Relaxed crystal structures

CuGeAsS (Pmm2), relaxed in r2SCAN:
{"group": "Pmm2", "cell": {"a": 3.91, "b": 3.824, "c": 5.426}, "sites": [["Cu", "1a", 0, 0, 0], ["Ge", "1d", 0.5, 0.5, 0.4912], ["S", "1b", 0, 0.5, 0.2349], ["As", "1c", 0.5, 0, 0.7616]]}

CuAlS2 (I-42d), relaxed in r2SCANh:
{"group": "I-42d", "cell": {"a": 5.302, "c": 10.46}, "sites": [["Cu", "4a", 0, 0, 0], ["Al", "4b", 0, 0, 0.5], ["S", "8d", 0.2588, 0.25, 0.125]]}

CuBS2 (I-42d), relaxed in PBEsol:
{"group": "I-42d", "cell": {"a": 4.94, "c": 9.022}, "sites": [["Cu", "4a", 0, 0, 0], ["B", "4b", 0, 0, 0.5], ["S", "8d", 0.3013, 0.25, 0.125]]}

Cu2CdSnSe2S2 (Fmm2), relaxed in r2SCAN:
{"group": "Fmm2", "cell": {"a": 8.072, "b": 8.069, "c": 11.194}, "sites": [["Cd", "4a", 0, 0, 0], ["Sn", "4a", 0, 0, 0.5059], ["Cu", "8b", 0.25, 0.25, 0.2715], ["Se", "8d", 0.2535, 0, 0.1493], ["S", "8c", 0, 0.2604, 0.8693]]}
